Relaxed structures from a DFT study of Cl on S's site in free-standing monolayer MoSSe (Janus 2H)

They can include metastable forms and reference structures, such as a clean host or a free molecule. Learned potentials proposed many of the starting structures, and made any amorphous part.

A slab (ClMo36S35Se36, charge +2, net moment 1 μB), relaxed in r2SCAN+rVV10:
108
Lattice="19.4219 0 0 -9.7109 16.8198 0 0 0 19" pbc="T T F"
Se 6.469 1.871 7.843
Se 9.709 1.869 7.835
Se 12.951 1.872 7.835
Se 4.854 4.67 7.845
Se 8.09 4.671 7.835
Se 11.329 4.672 7.832
Se 14.566 4.672 7.839
Se -3.239 7.471 7.836
Se 0 7.463 7.842
Se 3.238 7.47 7.839
Se 6.474 7.472 7.834
Se 9.71 7.474 7.831
Se 12.946 7.474 7.831
Se -4.857 10.278 7.835
Se -1.62 10.275 7.837
Se 1.619 10.274 7.837
Se 4.857 10.276 7.833
Se 8.094 10.277 7.832
Se 11.328 10.278 7.833
Se -6.478 13.083 7.841
Se -3.242 13.084 7.84
Se -0.001 13.083 7.838
Se 3.241 13.083 7.835
Se 6.48 13.082 7.836
Se 9.712 13.081 7.842
Se -4.866 15.891 7.847
Se -1.624 15.888 7.84
Se 1.621 15.888 7.836
Se 4.867 15.891 7.84
Se 0.001 1.869 7.911
Se 3.229 1.881 7.858
Se 16.195 1.883 7.851
Se -1.626 4.658 7.852
Se 1.626 4.658 7.856
Se -8.106 15.885 7.857
Se 8.111 15.885 7.852
Mo 3.226 0.007 9.545
Mo 6.47 0.003 9.536
Mo 9.711 0.002 9.529
Mo 12.953 0.004 9.528
Mo 16.198 0.006 9.536
Mo 4.86 2.806 9.545
Mo 8.092 2.805 9.53
Mo 11.329 2.805 9.525
Mo 14.562 2.806 9.536
Mo -0.001 5.593 9.54
Mo 3.241 5.609 9.543
Mo 6.476 5.607 9.531
Mo 9.711 5.606 9.524
Mo 12.945 5.607 9.526
Mo 16.179 5.609 9.538
Mo -1.621 8.404 9.53
Mo 1.62 8.404 9.53
Mo 4.858 8.408 9.528
Mo 8.093 8.408 9.524
Mo 11.328 8.408 9.524
Mo 14.563 8.408 9.526
Mo -3.24 11.211 9.529
Mo 0 11.21 9.529
Mo 3.24 11.212 9.527
Mo 6.477 11.21 9.526
Mo 9.711 11.209 9.529
Mo 12.945 11.21 9.528
Mo -4.861 14.017 9.535
Mo -1.621 14.018 9.531
Mo 1.622 14.018 9.528
Mo 4.863 14.017 9.528
Mo 8.094 14.01 9.539
Mo 11.329 14.01 9.542
Mo 1.643 2.818 9.565
Mo 17.777 2.818 9.562
Mo 9.712 16.791 9.564
S 9.713 1.871 11.045
S 12.942 1.87 11.048
S 8.096 4.674 11.047
S 11.327 4.673 11.044
S 6.478 7.476 11.046
S 9.711 7.474 11.042
S 12.944 7.475 11.044
S -4.859 10.275 11.045
S -1.62 10.275 11.045
S 1.621 10.276 11.044
S 4.859 10.277 11.044
S 8.093 10.273 11.045
S 11.328 10.273 11.046
S -3.24 13.081 11.047
S 0.002 13.082 11.044
S 3.242 13.083 11.043
S 6.472 13.074 11.05
S -1.619 15.888 11.048
S 1.623 15.888 11.044
S 4.862 15.888 11.048
S 3.256 1.872 11.072
S 6.482 1.871 11.057
S 16.163 1.87 11.064
S -1.632 4.689 11.066
S 1.629 4.689 11.069
S 4.865 4.679 11.061
S 14.555 4.677 11.055
S -3.244 7.48 11.05
S -0.001 7.471 11.051
S 3.242 7.482 11.052
S -6.473 13.072 11.055
S 9.71 13.069 11.058
S -8.085 15.866 11.069
S -4.86 15.887 11.057
S 8.084 15.866 11.066
Cl -0.003 1.87 11.169

A slab (ClMo36S35Se36, charge +1), relaxed in r2SCAN+rVV10:
108
Lattice="19.4219 0 0 -9.7109 16.8198 0 0 0 19" pbc="T T F"
Se 6.472 1.87 7.844
Se 9.71 1.869 7.835
Se 12.95 1.871 7.836
Se 4.857 4.671 7.846
Se 8.093 4.672 7.835
Se 11.329 4.673 7.832
Se 14.565 4.673 7.841
Se -3.239 7.474 7.837
Se 0 7.466 7.841
Se 3.24 7.472 7.837
Se 6.477 7.473 7.833
Se 9.712 7.475 7.832
Se 12.946 7.476 7.833
Se -4.857 10.28 7.836
Se -1.62 10.277 7.835
Se 1.619 10.277 7.832
Se 4.858 10.278 7.831
Se 8.096 10.277 7.833
Se 11.329 10.278 7.836
Se -6.477 13.083 7.845
Se -3.241 13.085 7.84
Se -0.002 13.083 7.835
Se 3.24 13.084 7.832
Se 6.48 13.082 7.837
Se 9.713 13.081 7.847
Se -1.623 15.887 7.84
Se 1.62 15.887 7.834
Se 4.866 15.89 7.84
Se 0.001 1.869 7.914
Se 3.231 1.88 7.862
Se 16.193 1.882 7.854
Se -1.626 4.661 7.854
Se 1.627 4.659 7.856
Se -8.105 15.884 7.863
Se -4.865 15.89 7.852
Se 8.11 15.884 7.857
Mo 3.228 0.006 9.549
Mo 6.472 0.003 9.536
Mo 9.711 0.001 9.527
Mo 12.95 0.002 9.527
Mo 16.196 0.006 9.538
Mo 4.863 2.806 9.546
Mo 8.094 2.805 9.53
Mo 11.328 2.805 9.525
Mo 14.56 2.806 9.537
Mo 0 5.596 9.539
Mo 3.243 5.611 9.541
Mo 6.478 5.608 9.53
Mo 9.711 5.607 9.524
Mo 12.944 5.608 9.527
Mo 16.179 5.612 9.538
Mo -1.62 8.407 9.528
Mo 1.621 8.408 9.526
Mo 4.859 8.41 9.524
Mo 8.094 8.409 9.524
Mo 11.329 8.409 9.525
Mo 14.563 8.41 9.526
Mo -3.238 11.212 9.528
Mo 0.001 11.212 9.524
Mo 3.239 11.212 9.522
Mo 6.476 11.21 9.524
Mo 9.711 11.208 9.531
Mo 12.947 11.21 9.53
Mo -4.859 14.016 9.537
Mo -1.62 14.017 9.529
Mo 1.621 14.017 9.524
Mo 4.86 14.016 9.526
Mo 8.092 14.009 9.542
Mo 11.331 14.009 9.546
Mo 1.645 2.82 9.566
Mo 17.776 2.82 9.563
Mo 9.711 16.79 9.567
S 11.327 4.674 11.049
S 6.478 7.478 11.05
S 9.711 7.475 11.048
S 12.944 7.477 11.05
S -1.618 10.278 11.049
S 1.621 10.279 11.046
S 4.857 10.278 11.046
S 0.002 13.081 11.048
S 3.239 13.081 11.046
S 1.621 15.885 11.048
S 3.258 1.874 11.075
S 6.486 1.87 11.061
S 9.713 1.87 11.05
S 12.939 1.869 11.052
S 16.161 1.871 11.067
S -1.632 4.693 11.067
S 1.63 4.692 11.069
S 4.868 4.681 11.063
S 8.098 4.675 11.052
S 14.555 4.679 11.058
S -3.243 7.484 11.053
S 0.001 7.476 11.052
S 3.243 7.486 11.053
S -4.856 10.276 11.051
S 8.092 10.273 11.05
S 11.329 10.272 11.052
S -6.47 13.071 11.061
S -3.236 13.08 11.054
S 6.469 13.071 11.053
S 9.709 13.067 11.064
S -8.084 15.865 11.075
S -4.855 15.885 11.063
S -1.616 15.885 11.054
S 4.857 15.885 11.051
S 8.082 15.866 11.07
Cl -0.003 1.872 11.169

A slab (ClMo36S35Se36, net moment 1 μB), relaxed in r2SCAN+rVV10:
108
Lattice="19.4219 0 0 -9.7109 16.8198 0 0 0 19" pbc="T T F"
Se 3.253 1.871 7.826
Se 6.48 1.868 7.827
Se 9.711 1.867 7.82
Se 12.943 1.868 7.826
Se 16.173 1.873 7.828
Se -1.623 4.674 7.841
Se 1.621 4.672 7.84
Se 4.859 4.669 7.83
Se 8.094 4.672 7.822
Se 11.328 4.672 7.822
Se 14.562 4.67 7.831
Se -3.24 7.472 7.826
Se 0 7.47 7.826
Se 3.24 7.472 7.825
Se 6.476 7.474 7.822
Se 9.711 7.476 7.821
Se 12.946 7.475 7.823
Se -4.858 10.28 7.822
Se -1.619 10.278 7.82
Se 1.619 10.278 7.82
Se 4.858 10.28 7.821
Se 8.094 10.281 7.823
Se 11.327 10.281 7.824
Se -6.478 13.087 7.83
Se -3.238 13.083 7.821
Se 0 13.082 7.819
Se 3.239 13.083 7.821
Se 6.478 13.087 7.829
Se 9.711 13.087 7.837
Se -4.86 15.887 7.833
Se -1.619 15.885 7.821
Se 1.62 15.885 7.821
Se 4.861 15.888 7.833
Se 0.001 1.893 7.918
Se -8.107 15.894 7.851
Se 8.108 15.894 7.851
Mo 3.238 0.003 9.533
Mo 6.48 -0.002 9.516
Mo 12.943 -0.001 9.516
Mo 16.186 0.004 9.532
Mo 1.71 2.809 9.537
Mo 4.869 2.794 9.526
Mo 8.099 2.803 9.514
Mo 11.324 2.803 9.514
Mo 14.553 2.795 9.526
Mo 17.716 2.815 9.54
Mo -0.004 5.616 9.528
Mo 3.247 5.61 9.523
Mo 6.48 5.606 9.515
Mo 9.711 5.607 9.512
Mo 12.942 5.606 9.516
Mo 16.173 5.611 9.525
Mo -1.617 8.413 9.514
Mo 1.617 8.413 9.513
Mo 4.86 8.412 9.512
Mo 8.093 8.411 9.513
Mo 11.328 8.411 9.513
Mo 14.562 8.412 9.512
Mo -3.237 11.214 9.511
Mo 0 11.214 9.509
Mo 3.237 11.215 9.51
Mo 6.476 11.213 9.514
Mo 9.711 11.212 9.519
Mo 12.946 11.213 9.515
Mo -8.09 14.015 9.532
Mo -4.852 14.015 9.517
Mo -1.618 14.016 9.51
Mo 1.619 14.016 9.51
Mo 4.853 14.015 9.517
Mo 8.09 14.015 9.532
Mo 0.001 16.818 9.511
Mo 9.711 16.789 9.561
S 6.492 1.865 11.042
S 9.711 1.865 11.037
S 12.931 1.865 11.042
S -1.638 4.691 11.044
S 1.636 4.688 11.04
S 4.868 4.673 11.041
S 8.097 4.672 11.037
S 11.324 4.672 11.037
S 14.552 4.673 11.042
S -3.242 7.486 11.037
S 0 7.486 11.042
S 3.242 7.485 11.036
S 6.476 7.477 11.035
S 9.71 7.476 11.035
S 12.945 7.477 11.036
S -4.855 10.279 11.035
S -1.618 10.283 11.034
S 1.619 10.282 11.034
S 4.855 10.279 11.034
S 8.091 10.276 11.038
S 11.33 10.276 11.038
S -6.466 13.075 11.043
S -3.233 13.08 11.036
S 0.001 13.081 11.032
S 3.234 13.08 11.035
S 6.466 13.075 11.043
S 9.711 13.072 11.049
S -4.846 15.88 11.043
S -1.614 15.882 11.036
S 1.615 15.882 11.036
S 4.848 15.881 11.042
S 3.281 1.858 11.074
S 16.143 1.86 11.072
S -8.078 15.87 11.061
S 8.079 15.87 11.061
Cl -0.005 1.866 11.181

A slab (ClMo36S35Se36, charge +1), relaxed in HSE06:
108
Lattice="19.289 0 0 -9.6445 16.7047 0 0 0 19" pbc="T T F"
Se 9.644 1.857 7.843
Se 12.861 1.859 7.849
Se 8.037 4.641 7.844
Se 11.252 4.642 7.844
Se -3.217 7.422 7.849
Se 3.217 7.421 7.848
Se 6.432 7.423 7.844
Se 9.645 7.424 7.842
Se 12.858 7.424 7.844
Se -4.823 10.208 7.844
Se -1.608 10.205 7.844
Se 1.608 10.205 7.843
Se 4.824 10.208 7.842
Se 8.039 10.207 7.844
Se 11.251 10.208 7.845
Se -3.218 12.994 7.845
Se 0 12.993 7.843
Se 3.218 12.994 7.843
Se 6.434 12.992 7.848
Se -1.611 15.779 7.845
Se 1.61 15.779 7.844
Se 0 1.856 7.923
Se 3.208 1.869 7.87
Se 6.428 1.859 7.85
Se 16.082 1.87 7.869
Se -1.615 4.628 7.869
Se 1.615 4.628 7.869
Se 4.823 4.64 7.855
Se 14.466 4.641 7.855
Se 0 7.414 7.854
Se -6.433 12.992 7.85
Se 9.645 12.992 7.855
Se -8.052 15.776 7.87
Se -4.832 15.782 7.856
Se 4.832 15.782 7.853
Se 8.053 15.777 7.869
Mo 3.206 0.006 9.546
Mo 6.428 0.003 9.533
Mo 9.645 0.001 9.526
Mo 12.861 0.003 9.531
Mo 16.084 0.005 9.544
Mo 4.829 2.786 9.544
Mo 8.039 2.786 9.529
Mo 11.25 2.786 9.528
Mo 14.46 2.786 9.543
Mo 0 5.558 9.545
Mo 3.22 5.573 9.543
Mo 6.433 5.57 9.531
Mo 9.645 5.569 9.527
Mo 12.856 5.57 9.532
Mo 16.069 5.574 9.543
Mo -1.609 8.35 9.531
Mo 1.609 8.35 9.53
Mo 4.825 8.353 9.527
Mo 8.038 8.352 9.526
Mo 11.251 8.352 9.527
Mo 14.464 8.353 9.529
Mo -3.216 11.136 9.527
Mo 0 11.135 9.525
Mo 3.216 11.136 9.525
Mo 6.431 11.134 9.527
Mo 9.645 11.132 9.532
Mo 12.858 11.134 9.529
Mo -4.825 13.92 9.533
Mo -1.609 13.921 9.526
Mo 1.609 13.921 9.525
Mo 4.826 13.92 9.53
Mo 8.036 13.914 9.543
Mo 11.254 13.914 9.544
Mo 1.633 2.799 9.569
Mo 17.657 2.799 9.569
Mo 9.645 16.676 9.569
S 9.645 1.856 11.044
S 12.848 1.856 11.05
S 8.041 4.642 11.046
S 11.248 4.642 11.045
S 0 7.427 11.05
S 3.221 7.435 11.049
S 6.434 7.427 11.045
S 9.644 7.424 11.043
S 12.856 7.427 11.046
S -4.822 10.208 11.044
S -1.607 10.21 11.043
S 1.608 10.21 11.042
S 4.823 10.208 11.043
S 8.036 10.204 11.045
S 11.252 10.204 11.046
S -3.214 12.992 11.044
S 0.001 12.993 11.04
S 3.215 12.992 11.042
S 6.424 12.982 11.049
S -1.606 15.776 11.044
S 1.607 15.776 11.042
S 4.821 15.775 11.049
S 3.239 1.858 11.067
S 6.442 1.857 11.051
S 16.049 1.857 11.066
S 4.835 4.648 11.056
S 14.454 4.648 11.056
S -1.621 4.662 11.066
S 1.621 4.662 11.066
S -3.221 7.435 11.05
S -6.424 12.982 11.052
S 9.644 12.978 11.056
S -8.026 15.755 11.067
S -4.821 15.776 11.052
S 8.026 15.755 11.066
Cl 0 1.857 11.158

A slab (ClMo36S35Se36, net moment 1 μB), relaxed in HSE06:
108
Lattice="19.289 0 0 -9.6445 16.7047 0 0 0 19" pbc="T T F"
Se 3.236 1.857 7.836
Se 6.438 1.854 7.839
Se 9.644 1.853 7.832
Se 12.851 1.854 7.838
Se 16.053 1.858 7.836
Se 4.826 4.637 7.845
Se 8.039 4.64 7.835
Se 11.25 4.64 7.835
Se 14.462 4.638 7.844
Se -3.218 7.421 7.84
Se 0 7.42 7.843
Se 3.218 7.421 7.841
Se 6.432 7.423 7.837
Se 9.644 7.426 7.835
Se 12.857 7.424 7.836
Se -4.825 10.21 7.835
Se -1.608 10.206 7.835
Se 1.609 10.206 7.835
Se 4.825 10.209 7.835
Se 8.039 10.211 7.837
Se 11.25 10.211 7.837
Se -6.434 12.997 7.842
Se -3.216 12.992 7.834
Se 0 12.99 7.833
Se 3.217 12.992 7.834
Se 6.435 12.997 7.842
Se 9.645 13 7.849
Se -4.826 15.777 7.846
Se -1.608 15.774 7.833
Se 1.607 15.774 7.833
Se 4.826 15.777 7.846
Se 0.001 1.892 7.93
Se -1.61 4.642 7.861
Se 1.609 4.641 7.862
Se -8.054 15.79 7.866
Se 8.054 15.79 7.866
Mo 3.218 0.003 9.538
Mo 16.071 0.003 9.538
Mo 4.841 2.772 9.532
Mo 8.045 2.782 9.518
Mo 11.244 2.782 9.518
Mo 14.448 2.773 9.531
Mo -0.001 5.585 9.54
Mo 3.229 5.574 9.531
Mo 6.437 5.567 9.521
Mo 9.644 5.569 9.517
Mo 12.852 5.567 9.521
Mo 16.059 5.574 9.531
Mo -1.608 8.355 9.521
Mo 1.607 8.356 9.522
Mo 4.826 8.355 9.519
Mo 8.038 8.354 9.518
Mo 11.25 8.354 9.518
Mo 14.462 8.356 9.518
Mo -6.432 11.137 9.519
Mo -3.215 11.137 9.517
Mo 0 11.136 9.516
Mo 3.216 11.137 9.517
Mo 6.432 11.137 9.52
Mo 9.644 11.137 9.523
Mo -8.034 13.921 9.535
Mo -4.82 13.917 9.522
Mo -1.607 13.918 9.516
Mo 1.607 13.918 9.515
Mo 4.82 13.917 9.522
Mo 8.034 13.922 9.536
Mo -3.208 16.702 9.521
Mo 0 16.701 9.515
Mo 3.208 16.702 9.52
Mo 1.715 2.781 9.551
Mo 17.575 2.782 9.55
Mo 9.645 16.685 9.564
S 6.452 1.85 11.04
S 9.645 1.85 11.034
S 12.837 1.85 11.04
S 4.838 4.64 11.04
S 8.043 4.639 11.035
S 11.246 4.639 11.035
S 14.45 4.64 11.04
S -1.631 4.659 11.043
S 1.629 4.659 11.043
S -3.222 7.435 11.037
S 0 7.44 11.046
S 3.222 7.435 11.037
S 6.433 7.426 11.034
S 9.644 7.425 11.033
S 12.856 7.426 11.034
S -4.823 10.21 11.033
S -1.608 10.212 11.034
S 1.608 10.213 11.034
S 4.823 10.21 11.034
S 8.037 10.207 11.036
S 11.252 10.207 11.036
S -6.423 12.987 11.041
S -3.211 12.99 11.034
S 0 12.991 11.032
S 3.211 12.99 11.034
S 6.423 12.987 11.041
S 9.645 12.986 11.046
S -4.811 15.769 11.04
S -1.603 15.771 11.034
S 1.603 15.771 11.034
S 4.811 15.77 11.04
S 3.274 1.838 11.081
S 16.016 1.84 11.08
S -8.023 15.764 11.057
S 8.024 15.765 11.057
Cl 0 1.865 11.168

A slab (ClMo36S35Se36, charge -1, net moment 2 μB), relaxed in r2SCAN+rVV10:
108
Lattice="19.4219 0 0 -9.7109 16.8198 0 0 0 19" pbc="T T F"
Se 3.243 1.867 7.828
Se 6.474 1.868 7.82
Se 9.71 1.868 7.812
Se 12.946 1.869 7.819
Se 16.174 1.869 7.828
Se -1.624 4.683 7.827
Se 1.615 4.668 7.837
Se 4.853 4.669 7.825
Se 8.091 4.672 7.814
Se 11.329 4.673 7.813
Se 14.565 4.673 7.823
Se -3.238 7.477 7.819
Se 0 7.474 7.822
Se 3.236 7.471 7.819
Se 6.473 7.473 7.814
Se 9.71 7.476 7.812
Se 12.947 7.475 7.813
Se -4.855 10.28 7.812
Se -1.618 10.28 7.81
Se 1.619 10.279 7.811
Se 4.856 10.278 7.812
Se 8.094 10.28 7.813
Se 11.329 10.28 7.814
Se -6.472 13.082 7.82
Se -3.235 13.081 7.81
Se 0.001 13.082 7.809
Se 3.237 13.082 7.811
Se 6.477 13.085 7.819
Se 9.713 13.086 7.825
Se -8.087 15.88 7.827
Se -4.854 15.885 7.824
Se -1.617 15.884 7.811
Se 1.618 15.884 7.811
Se 4.857 15.886 7.822
Se 8.094 15.89 7.837
Se -0.01 1.874 7.921
Mo 16.168 0 9.525
Mo 1.697 2.822 9.537
Mo 4.864 2.797 9.519
Mo 8.097 2.803 9.504
Mo 11.323 2.805 9.503
Mo 14.555 2.802 9.518
Mo 17.714 2.857 9.533
Mo -3.241 5.618 9.518
Mo -0.009 5.621 9.525
Mo 3.24 5.611 9.518
Mo 6.476 5.607 9.506
Mo 9.71 5.606 9.502
Mo 12.943 5.609 9.505
Mo -4.86 8.415 9.503
Mo -1.615 8.421 9.505
Mo 1.615 8.419 9.506
Mo 4.859 8.412 9.503
Mo 8.091 8.41 9.502
Mo 11.329 8.411 9.502
Mo -6.472 11.209 9.504
Mo -3.234 11.215 9.501
Mo 0.001 11.215 9.499
Mo 3.235 11.214 9.501
Mo 6.474 11.209 9.503
Mo 9.712 11.211 9.506
Mo -8.083 14.012 9.519
Mo -4.844 14.013 9.506
Mo -1.616 14.015 9.499
Mo 1.618 14.015 9.499
Mo 4.846 14.015 9.506
Mo 8.091 14.011 9.518
Mo 9.736 16.74 9.537
Mo -6.464 16.813 9.524
Mo -3.228 16.812 9.506
Mo 0 16.816 9.501
Mo 3.23 16.811 9.505
S 6.49 1.862 11.029
S 9.711 1.865 11.024
S 12.931 1.864 11.028
S 1.628 4.694 11.04
S 4.863 4.674 11.031
S 8.095 4.672 11.025
S 11.325 4.673 11.025
S 14.555 4.679 11.029
S -3.241 7.493 11.027
S -0.001 7.494 11.033
S 3.239 7.487 11.027
S 6.475 7.477 11.025
S 9.71 7.476 11.023
S 12.945 7.479 11.024
S -4.852 10.281 11.024
S -1.617 10.287 11.025
S 1.618 10.286 11.025
S 4.854 10.28 11.023
S 8.092 10.277 11.025
S 11.331 10.276 11.025
S -6.46 13.071 11.029
S -3.228 13.079 11.025
S 0.001 13.082 11.022
S 3.231 13.079 11.025
S 6.465 13.074 11.027
S 9.713 13.073 11.031
S -4.838 15.875 11.033
S -1.611 15.88 11.026
S 1.613 15.88 11.025
S 4.839 15.877 11.033
S 8.079 15.865 11.04
S 3.276 1.858 11.056
S 16.145 1.865 11.051
S -1.636 4.71 11.052
S -8.062 15.856 11.057
Cl -0.008 1.873 11.191

A slab (ClMo36S35Se36, charge -1), relaxed in r2SCAN+rVV10:
108
Lattice="19.4219 0 0 -9.7109 16.8198 0 0 0 19" pbc="T T F"
Se 6.472 1.873 7.84
Se 9.711 1.871 7.833
Se 12.95 1.872 7.841
Se 4.857 4.675 7.845
Se 8.092 4.675 7.834
Se 11.329 4.675 7.834
Se 14.565 4.674 7.844
Se -3.238 7.475 7.84
Se 0 7.471 7.843
Se 3.238 7.475 7.841
Se 6.475 7.477 7.835
Se 9.711 7.477 7.833
Se 12.947 7.476 7.834
Se -4.856 10.28 7.833
Se -1.618 10.279 7.832
Se 1.619 10.279 7.833
Se 4.856 10.28 7.834
Se 8.093 10.28 7.834
Se 11.328 10.28 7.834
Se -6.477 13.084 7.84
Se -3.238 13.084 7.832
Se 0 13.084 7.831
Se 3.238 13.084 7.833
Se 6.477 13.084 7.841
Se 9.711 13.083 7.844
Se -4.861 15.89 7.842
Se -1.619 15.888 7.832
Se 1.619 15.888 7.833
Se 4.861 15.89 7.843
Se -0.001 1.871 7.929
Se 3.238 1.876 7.851
Se 16.184 1.876 7.852
Se -1.624 4.671 7.852
Se 1.624 4.67 7.852
Se -8.098 15.884 7.852
Se 8.098 15.884 7.853
Mo 3.237 0.002 9.539
Mo 9.711 0 9.521
Mo 16.186 0.002 9.54
Mo 4.86 2.808 9.538
Mo 8.098 2.809 9.524
Mo 11.324 2.809 9.524
Mo 14.562 2.808 9.538
Mo 0 5.607 9.539
Mo 3.241 5.61 9.538
Mo 6.478 5.611 9.526
Mo 9.711 5.607 9.523
Mo 12.944 5.611 9.526
Mo 16.18 5.61 9.538
Mo -1.614 8.417 9.526
Mo 1.614 8.417 9.526
Mo 4.862 8.414 9.524
Mo 8.091 8.412 9.523
Mo 11.331 8.412 9.522
Mo 14.56 8.414 9.524
Mo -3.236 11.215 9.52
Mo 0 11.213 9.52
Mo 3.236 11.215 9.521
Mo 6.475 11.208 9.524
Mo 9.711 11.21 9.526
Mo 12.947 11.208 9.523
Mo -4.849 14.019 9.525
Mo -1.62 14.019 9.519
Mo 1.62 14.019 9.52
Mo 4.849 14.019 9.526
Mo 8.093 14.013 9.538
Mo 11.329 14.013 9.538
Mo -3.235 16.815 9.525
Mo 3.235 16.815 9.526
Mo 1.676 2.837 9.557
Mo 17.745 2.839 9.557
Mo 9.712 16.756 9.557
S 6.486 1.868 11.046
S 9.711 1.869 11.042
S 12.936 1.868 11.046
S 8.096 4.675 11.044
S 11.326 4.675 11.044
S -3.241 7.489 11.046
S 0 7.484 11.049
S 3.241 7.489 11.046
S 6.477 7.479 11.045
S 9.711 7.477 11.042
S 12.945 7.479 11.044
S -4.854 10.281 11.042
S -1.618 10.285 11.042
S 1.618 10.285 11.043
S 4.854 10.281 11.043
S 8.092 10.277 11.045
S 11.33 10.277 11.044
S -6.465 13.075 11.045
S -3.233 13.082 11.042
S 0 13.084 11.039
S 3.233 13.082 11.043
S 6.466 13.075 11.046
S -4.849 15.883 11.048
S -1.615 15.884 11.042
S 1.615 15.884 11.042
S 4.849 15.883 11.049
S 3.266 1.868 11.065
S 16.157 1.869 11.065
S -1.631 4.699 11.065
S 1.631 4.698 11.064
S 4.867 4.68 11.052
S 14.555 4.68 11.052
S 9.711 13.071 11.052
S -8.076 15.864 11.064
S 8.077 15.864 11.064
Cl 0 1.872 11.169

A slab (ClMo36S35Se36, charge -1), relaxed in HSE06:
108
Lattice="19.289 0 0 -9.6445 16.7047 0 0 0 19" pbc="T T F"
Se 3.249 1.836 7.836
Se 6.441 1.849 7.844
Se 9.643 1.854 7.837
Se 12.846 1.86 7.842
Se 8.028 4.64 7.84
Se 11.24 4.645 7.84
Se 14.448 4.651 7.849
Se -3.225 7.435 7.843
Se -0.006 7.42 7.845
Se 3.206 7.409 7.844
Se 6.422 7.421 7.842
Se 9.635 7.429 7.84
Se 12.849 7.432 7.84
Se -4.821 10.211 7.837
Se -1.604 10.208 7.835
Se 1.61 10.203 7.839
Se 4.823 10.208 7.839
Se 8.036 10.216 7.842
Se 11.248 10.216 7.84
Se -6.418 12.986 7.844
Se -3.202 12.986 7.834
Se 0.008 12.988 7.834
Se 3.221 12.993 7.838
Se 6.439 13.007 7.844
Se -8.003 15.757 7.837
Se -4.801 15.764 7.848
Se -1.596 15.77 7.834
Se 1.61 15.774 7.835
Se 4.825 15.784 7.845
Se 16.043 1.868 7.851
Se 1.577 4.61 7.877
Se 4.809 4.628 7.854
Se -1.635 4.664 7.85
Se 9.648 13.008 7.853
Se 8.048 15.816 7.876
Se -0.017 1.865 7.956
Mo 16.031 0.034 9.546
Mo 4.841 2.76 9.538
Mo 8.043 2.781 9.523
Mo 11.238 2.786 9.521
Mo 14.435 2.79 9.536
Mo -0.055 5.59 9.546
Mo 3.208 5.565 9.533
Mo 6.424 5.564 9.525
Mo 9.633 5.572 9.521
Mo 12.84 5.579 9.524
Mo 16.053 5.594 9.536
Mo -1.609 8.366 9.523
Mo 1.604 8.352 9.525
Mo 4.817 8.351 9.522
Mo 8.03 8.356 9.521
Mo 11.243 8.36 9.521
Mo 14.457 8.364 9.521
Mo -6.425 11.133 9.522
Mo -3.208 11.137 9.518
Mo 0.004 11.136 9.518
Mo 3.215 11.136 9.519
Mo 6.428 11.141 9.521
Mo 9.645 11.142 9.525
Mo -8.007 13.916 9.537
Mo -4.8 13.906 9.524
Mo -1.596 13.914 9.517
Mo 1.61 13.918 9.518
Mo 4.821 13.924 9.524
Mo 8.036 13.927 9.533
Mo -6.395 16.684 9.543
Mo -3.191 16.693 9.524
Mo 0.004 16.699 9.518
Mo 3.204 16.7 9.523
Mo 1.733 2.728 9.559
Mo 17.548 2.866 9.555
Mo -9.536 16.623 9.559
S 6.456 1.843 11.044
S 9.644 1.85 11.037
S 12.83 1.853 11.04
S 1.599 4.631 11.029
S 4.82 4.633 11.04
S 8.033 4.639 11.038
S 11.237 4.644 11.037
S 14.438 4.657 11.041
S -0.009 7.446 11.05
S 3.211 7.424 11.041
S 6.423 7.424 11.036
S 9.636 7.429 11.036
S 12.848 7.435 11.037
S -3.227 7.453 11.04
S -4.818 10.213 11.037
S -1.603 10.216 11.038
S 1.609 10.211 11.036
S 4.82 10.209 11.035
S 8.034 10.213 11.036
S 11.25 10.212 11.038
S -6.405 12.976 11.043
S -3.196 12.984 11.038
S 0.008 12.989 11.034
S 3.214 12.99 11.035
S 6.428 12.996 11.04
S 9.65 12.997 11.04
S -4.783 15.753 11.045
S -1.591 15.765 11.038
S 1.604 15.77 11.038
S 4.801 15.774 11.048
S 8.041 15.786 11.03
S 3.29 1.81 11.095
S 16.005 1.868 11.074
S -1.654 4.697 11.077
S -7.96 15.733 11.094
Cl -0.037 1.876 11.166
